Relaxed structures: Fm-3m NaH(100) on F-43m CdTe(110)

8 cells of NaH(100) on 3 of CdTe(110), with [011] along [001]; the film is strained by +2.9% and −3.0% in the plane and +0.1% along its normal. The learned potential PET-MAD placed the film on the substrate, for up to three pairs of terminations. DFT then relaxed up to 6 Å on each side of the interface, with the rest of the substrate held and the rest of the film rigid, and the same atoms of each slab alone.

The interface (30 Cd, 64 H, 64 Na and 30 Te atoms), relaxed in r2SCAN+rVV10:
188
Lattice="0 6.5269 0 -13.8457 0 0 0 0 53.76" pbc="T T F"
Te -9.233 5.041 6.616
Te -4.618 5.041 6.616
Te -0.002 5.041 6.616
Cd -11.542 3.733 7.422
Cd -6.927 3.733 7.422
Cd -2.311 3.733 7.422
Cd -9.231 6.459 9.036
Cd -4.616 6.459 9.036
Cd -0.001 6.459 9.036
Te -11.541 1.579 9.164
Te -6.926 1.579 9.164
Te -2.31 1.579 9.164
Cd -11.538 3.264 11.426
Cd -6.923 3.264 11.426
Cd -2.308 3.264 11.426
Te -9.23 4.895 11.426
Te -4.615 4.895 11.426
Te 0 4.895 11.426
Cd -9.23 0 13.734
Cd -4.615 0 13.734
Cd 0 0 13.734
Te -11.538 1.632 13.734
Te -6.923 1.632 13.734
Te -2.308 1.632 13.734
Cd -11.538 3.264 16.041
Cd -6.923 3.264 16.041
Cd -2.308 3.264 16.041
Te -9.23 4.895 16.041
Te -4.615 4.895 16.041
Te 0 4.895 16.041
Cd -9.23 0 18.349
Cd -4.615 0 18.349
Cd 0 0 18.349
Te -11.538 1.632 18.349
Te -6.923 1.632 18.349
Te -2.308 1.632 18.349
Cd -11.538 3.264 20.657
Cd -6.923 3.264 20.657
Cd -2.308 3.264 20.657
Te -9.23 4.895 20.657
Te -4.615 4.895 20.657
Te 0 4.895 20.657
Cd -9.23 0 22.964
Cd -4.615 0 22.964
Cd 0 0 22.964
Te -11.538 1.632 22.964
Te -6.923 1.632 22.964
Te -2.308 1.632 22.964
Cd -6.949 3.342 25.171
Te -0.026 4.788 25.217
Cd -2.443 3.226 25.292
Cd -11.438 3.265 25.257
Te -9.232 4.979 25.317
Te -4.646 4.956 25.305
Cd -0.025 0.449 26.902
Te -6.958 1.796 27.472
Cd -4.763 0.025 27.65
Te -11.515 1.729 27.592
Te -2.395 1.688 27.631
Cd -9.176 0.062 27.661
H -5.005 5.737 29.325
H -9.001 5.766 29.348
Na -7.099 3.874 29.862
Na -10.805 3.953 30.167
Na -3.426 3.974 30.235
Na -7.118 0.996 30.415
Na -10.794 0.893 30.539
Na -0.214 0.871 30.535
H -8.936 2.487 30.547
H -12.332 5.69 30.509
Na -3.442 0.9 30.563
H -5.277 2.484 30.582
Na -0.207 4.059 30.57
H -1.893 5.698 30.563
H -12.419 2.47 30.801
H -1.847 2.483 30.847
H -7.121 0.757 32.725
Na -8.88 2.506 32.823
Na -5.355 2.505 32.84
H -7.117 4.159 32.774
H -10.521 0.787 32.877
H -3.719 0.786 32.9
H -10.541 4.127 32.904
H -3.699 4.131 32.922
Na -12.324 5.698 32.9
Na -1.912 5.7 32.915
H -0.192 0.796 32.98
Na -12.339 2.476 32.978
Na -1.901 2.477 33
H -0.192 4.113 33.001
Na -8.87 5.7 32.995
Na -5.368 5.702 33.006
Na -10.581 0.829 35.319
Na -7.119 0.829 35.319
Na -3.658 0.829 35.319
Na -0.196 0.829 35.319
H -12.311 2.461 35.319
H -8.85 2.461 35.319
H -5.388 2.461 35.319
H -1.927 2.461 35.319
Na -10.581 4.093 35.319
Na -7.119 4.093 35.319
Na -3.658 4.093 35.319
Na -0.196 4.093 35.319
H -12.311 5.725 35.319
H -8.85 5.725 35.319
H -5.388 5.725 35.319
H -1.927 5.725 35.319
H -10.581 0.829 37.699
H -7.119 0.829 37.699
H -3.658 0.829 37.699
H -0.196 0.829 37.699
Na -12.311 2.461 37.699
Na -8.85 2.461 37.699
Na -5.388 2.461 37.699
Na -1.927 2.461 37.699
H -10.581 4.093 37.699
H -7.119 4.093 37.699
H -3.658 4.093 37.699
H -0.196 4.093 37.699
Na -12.311 5.725 37.699
Na -8.85 5.725 37.699
Na -5.388 5.725 37.699
Na -1.927 5.725 37.699
Na -10.581 0.829 40.08
Na -7.119 0.829 40.08
Na -3.658 0.829 40.08
Na -0.196 0.829 40.08
H -12.311 2.461 40.08
H -8.85 2.461 40.08
H -5.388 2.461 40.08
H -1.927 2.461 40.08
Na -10.581 4.093 40.08
Na -7.119 4.093 40.08
Na -3.658 4.093 40.08
Na -0.196 4.093 40.08
H -12.311 5.725 40.08
H -8.85 5.725 40.08
H -5.388 5.725 40.08
H -1.927 5.725 40.08
H -10.581 0.829 42.461
H -7.119 0.829 42.461
H -3.658 0.829 42.461
H -0.196 0.829 42.461
Na -12.311 2.461 42.461
Na -8.85 2.461 42.461
Na -5.388 2.461 42.461
Na -1.927 2.461 42.461
H -10.581 4.093 42.461
H -7.119 4.093 42.461
H -3.658 4.093 42.461
H -0.196 4.093 42.461
Na -12.311 5.725 42.461
Na -8.85 5.725 42.461
Na -5.388 5.725 42.461
Na -1.927 5.725 42.461
Na -10.571 0.836 44.833
Na -7.109 0.836 44.833
Na -3.648 0.836 44.833
Na -0.187 0.836 44.833
H -12.307 2.47 44.827
H -8.846 2.47 44.827
H -5.385 2.47 44.827
H -1.923 2.47 44.827
Na -10.571 4.1 44.833
Na -7.109 4.1 44.833
Na -3.648 4.1 44.833
Na -0.187 4.1 44.833
H -12.307 5.733 44.827
H -8.846 5.733 44.827
H -5.385 5.733 44.827
H -1.923 5.733 44.827
H -10.582 0.833 47.22
H -7.12 0.833 47.22
H -3.659 0.833 47.22
H -0.197 0.833 47.22
Na -12.309 2.461 47.2
Na -8.847 2.461 47.2
Na -5.386 2.461 47.2
Na -1.924 2.461 47.2
H -10.582 4.097 47.22
H -7.12 4.097 47.22
H -3.659 4.097 47.22
H -0.197 4.097 47.22
Na -12.309 5.724 47.2
Na -8.847 5.724 47.2
Na -5.386 5.724 47.2
Na -1.924 5.724 47.2

The strained slab of Fm-3m NaH(100) alone (64 H and 64 Na atoms), relaxed in r2SCAN+rVV10:
128
Lattice="0 6.5269 0 -13.8457 0 0 0 0 30.24" pbc="T T F"
Na -10.585 0.832 6.822
Na -7.121 0.833 6.816
Na -3.656 0.835 6.825
Na -0.199 0.832 6.815
H -12.317 2.468 6.795
H -8.855 2.471 6.799
H -5.397 2.47 6.8
H -1.935 2.468 6.796
Na -10.579 4.098 6.811
Na -7.122 4.098 6.817
Na -3.665 4.1 6.811
Na -0.199 4.094 6.822
H -12.318 5.731 6.802
H -8.854 5.729 6.795
H -5.401 5.736 6.793
H -1.932 5.732 6.803
H -10.589 0.836 9.189
H -7.127 0.836 9.188
H -3.665 0.837 9.19
H -0.205 0.836 9.189
Na -12.317 2.462 9.187
Na -8.855 2.462 9.184
Na -5.396 2.463 9.184
Na -1.934 2.462 9.187
H -10.588 4.099 9.187
H -7.128 4.099 9.189
H -3.666 4.099 9.189
H -0.204 4.098 9.19
Na -12.316 5.723 9.185
Na -8.855 5.719 9.184
Na -5.396 5.721 9.185
Na -1.935 5.723 9.186
Na -10.588 0.83 11.545
Na -7.127 0.83 11.545
Na -3.666 0.83 11.545
Na -0.204 0.83 11.545
H -12.319 2.462 11.545
H -8.858 2.462 11.545
H -5.396 2.462 11.545
H -1.935 2.462 11.545
Na -10.588 4.094 11.545
Na -7.127 4.094 11.545
Na -3.666 4.094 11.545
Na -0.204 4.094 11.545
H -12.319 5.725 11.545
H -8.858 5.725 11.545
H -5.396 5.725 11.545
H -1.935 5.725 11.545
H -10.588 0.83 13.926
H -7.127 0.83 13.926
H -3.666 0.83 13.926
H -0.204 0.83 13.926
Na -12.319 2.462 13.926
Na -8.858 2.462 13.926
Na -5.396 2.462 13.926
Na -1.935 2.462 13.926
H -10.588 4.094 13.926
H -7.127 4.094 13.926
H -3.666 4.094 13.926
H -0.204 4.094 13.926
Na -12.319 5.725 13.926
Na -8.858 5.725 13.926
Na -5.396 5.725 13.926
Na -1.935 5.725 13.926
Na -10.588 0.83 16.307
Na -7.127 0.83 16.307
Na -3.666 0.83 16.307
Na -0.204 0.83 16.307
H -12.319 2.462 16.307
H -8.858 2.462 16.307
H -5.396 2.462 16.307
H -1.935 2.462 16.307
Na -10.588 4.094 16.307
Na -7.127 4.094 16.307
Na -3.666 4.094 16.307
Na -0.204 4.094 16.307
H -12.319 5.725 16.307
H -8.858 5.725 16.307
H -5.396 5.725 16.307
H -1.935 5.725 16.307
H -10.588 0.83 18.687
H -7.127 0.83 18.687
H -3.666 0.83 18.687
H -0.204 0.83 18.687
Na -12.319 2.462 18.687
Na -8.858 2.462 18.687
Na -5.396 2.462 18.687
Na -1.935 2.462 18.687
H -10.588 4.094 18.687
H -7.127 4.094 18.687
H -3.666 4.094 18.687
H -0.204 4.094 18.687
Na -12.319 5.725 18.687
Na -8.858 5.725 18.687
Na -5.396 5.725 18.687
Na -1.935 5.725 18.687
Na -10.579 0.837 21.059
Na -7.117 0.837 21.059
Na -3.656 0.837 21.059
Na -0.195 0.837 21.059
H -12.315 2.47 21.054
H -8.854 2.47 21.054
H -5.393 2.47 21.054
H -1.931 2.47 21.054
Na -10.579 4.1 21.059
Na -7.117 4.1 21.059
Na -3.656 4.1 21.059
Na -0.195 4.1 21.059
H -12.315 5.734 21.054
H -8.854 5.734 21.054
H -5.393 5.734 21.054
H -1.931 5.734 21.054
H -10.589 0.834 23.447
H -7.128 0.834 23.447
H -3.666 0.834 23.447
H -0.205 0.834 23.447
Na -12.316 2.462 23.427
Na -8.855 2.462 23.427
Na -5.394 2.462 23.427
Na -1.932 2.462 23.427
H -10.589 4.098 23.447
H -7.128 4.098 23.447
H -3.666 4.098 23.447
H -0.205 4.098 23.447
Na -12.316 5.725 23.427
Na -8.855 5.725 23.427
Na -5.394 5.725 23.427
Na -1.932 5.725 23.427
